Relaxed structures: P4/mbm Hf3Si2(100) on Fm-3m Ni(100)

1 cell of Hf3Si2(100) on 4 of Ni(100), with [001] along [001]; the film is strained by −0.7% and −4.8% in the plane and +2.0% along its normal. The learned potential PET-MAD placed the film on the substrate, for up to three pairs of terminations. DFT then relaxed up to 6 Å on each side of the interface, with the rest of the substrate held and the rest of the film rigid, and the same atoms of each slab alone.

The interface (12 Hf, 28 Ni and 8 Si atoms), relaxed in r2SCAN+rVV10:
48
Lattice="2.4529 2.4529 0 -4.9059 4.9059 0 0 0 38.4" pbc="T T F"
Ni 0 0 6.673
Ni -2.453 2.453 6.673
Ni 0 2.453 6.673
Ni -2.453 4.906 6.673
Ni -1.227 1.226 8.407
Ni 1.226 1.226 8.407
Ni -3.679 3.679 8.407
Ni -1.227 3.679 8.407
Ni 0 0 10.142
Ni -2.453 2.453 10.142
Ni 0 2.453 10.142
Ni -2.453 4.906 10.142
Ni -1.226 1.226 11.876
Ni 1.226 1.226 11.876
Ni -3.679 3.679 11.876
Ni -1.227 3.679 11.876
Ni -2.456 2.456 13.604
Ni 0.002 2.451 13.605
Ni -4.901 4.901 13.607
Ni -2.454 4.906 13.605
Ni -1.243 1.243 15.325
Ni -3.657 3.657 15.333
Ni -1.224 3.677 15.319
Ni -3.678 6.131 15.306
Ni -0.02 0.02 16.985
Ni -0.02 2.473 17.033
Ni -2.411 4.864 17.078
Ni -2.374 2.375 17.182
Si -3.666 3.666 18.517
Hf 1.053 1.4 18.99
Hf -1.248 3.701 19.724
Si -1.077 1.077 20.48
Hf -4.129 4.13 21.212
Si -2.299 2.3 22.045
Hf 0.395 2.058 22.498
Hf -2.036 4.49 23.528
Si -2.277 7.18 23.904
Hf -1.673 1.674 24.776
Si -3.521 3.529 25.65
Hf 1.15 1.309 26.003
Hf -1.304 3.763 27.099
Si -1.071 1.077 27.447
Hf -4.127 4.128 28.321
Si -2.285 2.291 29.196
Hf 0.404 2.054 29.542
Hf -2.037 4.494 30.653
Si -4.71 4.714 31.026
Hf -1.65 1.654 31.767

The strained slab of P4/mbm Hf3Si2(100) alone (12 Hf and 8 Si atoms), relaxed in r2SCAN+rVV10:
20
Lattice="2.4529 2.4529 0 -4.9059 4.9059 0 0 0 26.88" pbc="T T F"
Si -3.574 3.574 6.78
Hf -3.675 6.129 7.28
Hf -1.329 3.783 8.207
Si -1.061 1.062 8.609
Hf -4.124 4.126 9.524
Si -2.278 2.279 10.334
Hf 0.406 2.047 10.723
Hf -2.032 4.487 11.812
Si -2.273 7.178 12.17
Hf -1.67 1.672 13.042
Si -3.518 3.526 13.916
Hf 1.153 1.306 14.268
Hf -1.301 3.76 15.365
Si -1.067 1.075 15.713
Hf -4.124 4.126 16.587
Si -2.282 2.288 17.462
Hf 0.407 2.051 17.808
Hf -2.034 4.491 18.919
Si -4.707 4.711 19.292
Hf -1.647 1.651 20.032

The interface (12 Hf, 28 Ni and 8 Si atoms), relaxed in r2SCAN+rVV10:
48
Lattice="2.4529 2.4529 0 -4.9059 4.9059 0 0 0 38.4" pbc="T T F"
Ni 0 0 6.761
Ni -2.453 2.453 6.761
Ni 0 2.453 6.761
Ni -2.453 4.906 6.761
Ni -1.227 1.226 8.496
Ni 1.226 1.226 8.496
Ni -3.679 3.679 8.496
Ni -1.227 3.679 8.496
Ni 0 0 10.23
Ni -2.453 2.453 10.23
Ni 0 2.453 10.23
Ni -2.453 4.906 10.23
Ni -1.226 1.226 11.965
Ni 1.226 1.226 11.965
Ni -3.679 3.679 11.965
Ni -1.227 3.679 11.965
Ni 0.007 2.446 13.695
Ni -2.452 2.452 13.692
Ni -2.456 4.909 13.696
Ni -2.451 7.356 13.688
Ni -1.222 3.674 15.389
Ni 1.222 3.683 15.414
Ni -3.674 6.125 15.404
Ni -1.222 6.127 15.416
Ni 2.452 2.452 17.103
Ni -0.06 2.512 17.209
Ni -2.37 4.822 17.197
Ni -0.032 4.936 17.17
Si 1.089 3.815 18.794
Hf -3.559 6.008 18.91
Hf -0.715 5.616 19.695
Si 2.357 2.544 20.87
Hf -0.325 2.773 21.1
Hf -2.75 5.197 22.209
Si -0.076 4.976 22.55
Hf 1.764 3.137 23.453
Si -1.289 6.188 24.313
Hf -1.054 3.502 24.666
Hf -3.508 5.955 25.776
Si 1.164 3.737 26.131
Hf -0.685 5.582 26.985
Si 2.374 2.526 27.859
Hf -0.302 2.749 28.23
Hf -2.75 5.197 29.281
Si -0.077 4.976 29.662
Hf 1.763 3.127 30.586
Si -1.279 6.18 31.392
Hf -1.065 3.512 31.68

The strained slab of P4/mbm Hf3Si2(100) alone (12 Hf and 8 Si atoms), relaxed in r2SCAN+rVV10:
20
Lattice="2.4529 2.4529 0 -4.9059 4.9059 0 0 0 25.92" pbc="T T F"
Hf -3.496 5.941 6.465
Si 1.191 3.707 6.752
Hf -0.676 5.573 7.602
Si 2.388 2.51 8.492
Hf -0.295 2.74 8.859
Hf -2.752 5.197 9.937
Si -0.065 4.962 10.305
Hf 1.778 3.12 11.178
Si -1.286 6.183 12.053
Hf -1.051 3.496 12.406
Hf -3.505 5.95 13.516
Si 1.167 3.731 13.87
Hf -0.682 5.577 14.724
Si 2.377 2.521 15.599
Hf -0.299 2.744 15.97
Hf -2.747 5.192 17.02
Si -0.074 4.971 17.402
Hf 1.766 3.121 18.326
Si -1.276 6.175 19.131
Hf -1.062 3.506 19.419

The interface (12 Hf, 28 Ni and 8 Si atoms), relaxed in r2SCAN+rVV10:
48
Lattice="2.4529 2.4529 0 -4.9059 4.9059 0 0 0 38.4" pbc="T T F"
Ni 0 0 6.654
Ni -2.453 2.453 6.654
Ni 0 2.453 6.654
Ni -2.453 4.906 6.654
Ni -1.227 1.226 8.388
Ni 1.226 1.226 8.388
Ni -3.679 3.679 8.388
Ni -1.227 3.679 8.388
Ni 0 0 10.123
Ni -2.453 2.453 10.123
Ni 0 2.453 10.123
Ni -2.453 4.906 10.123
Ni -1.226 1.226 11.857
Ni 1.226 1.226 11.857
Ni -3.679 3.679 11.857
Ni -1.227 3.679 11.857
Ni 0.013 2.439 13.583
Ni -4.898 4.898 13.584
Ni -2.439 4.891 13.591
Ni 0.023 4.883 13.594
Ni 1.209 1.243 15.305
Ni -1.171 3.623 15.296
Ni -1.218 6.123 15.272
Ni 1.299 3.606 15.358
Ni -2.48 4.932 16.863
Ni 0.103 4.801 16.953
Ni 0.138 2.313 17.296
Ni -2.35 7.254 17.352
Hf -1.426 3.876 18.641
Si -3.369 5.819 18.97
Hf 1.379 3.523 19.616
Hf -1.121 6.023 20.767
Si -0.842 3.291 21.171
Hf 1.008 1.441 21.966
Si -2.061 4.51 22.866
Hf 0.642 4.26 23.229
Hf -1.814 6.715 24.327
Si 0.405 2.043 24.682
Hf -1.444 3.896 25.554
Si -3.293 5.751 26.427
Hf 1.372 3.534 26.77
Hf -3.521 3.522 27.866
Si -0.834 3.288 28.253
Hf 1.007 1.443 29.069
Si -2.055 4.508 29.973
Hf -1.809 1.81 30.365
Hf -4.328 4.329 31.321
Si 0.454 1.999 31.745

The strained slab of P4/mbm Hf3Si2(100) alone (12 Hf and 8 Si atoms), relaxed in r2SCAN+rVV10:
20
Lattice="2.4529 2.4529 0 -4.9059 4.9059 0 0 0 26.88" pbc="T T F"
Hf -1.364 3.804 6.857
Si -3.224 5.665 7.554
Hf 1.475 3.419 7.954
Hf -0.993 5.887 9.047
Si -0.747 3.188 9.404
Hf 1.091 1.35 10.294
Si -1.966 4.407 11.16
Hf 0.73 4.165 11.501
Hf -1.725 6.619 12.614
Si 0.493 1.948 12.969
Hf -1.356 3.8 13.841
Si -3.205 5.655 14.715
Hf 1.46 3.438 15.058
Hf -0.979 5.88 16.154
Si -0.745 3.192 16.541
Hf 1.095 1.347 17.356
Si -1.967 4.412 18.261
Hf 0.732 4.167 18.653
Hf -1.787 6.686 19.608
Si 0.542 1.903 20.033
